Relaxed crystal structures

Y3GaN (Pm-3m), relaxed in r2SCAN:
{"group": "Pm-3m", "cell": {"a": 4.737}, "sites": [["Y", "3c", 0, 0.5, 0.5], ["Ga", "1a", 0, 0, 0], ["N", "1b", 0.5, 0.5, 0.5]]}

Nd3SnN (Pm-3m), relaxed in r2SCAN:
{"group": "Pm-3m", "cell": {"a": 5.002}, "sites": [["Nd", "3c", 0, 0.5, 0.5], ["Sn", "1a", 0, 0, 0], ["N", "1b", 0.5, 0.5, 0.5]]}
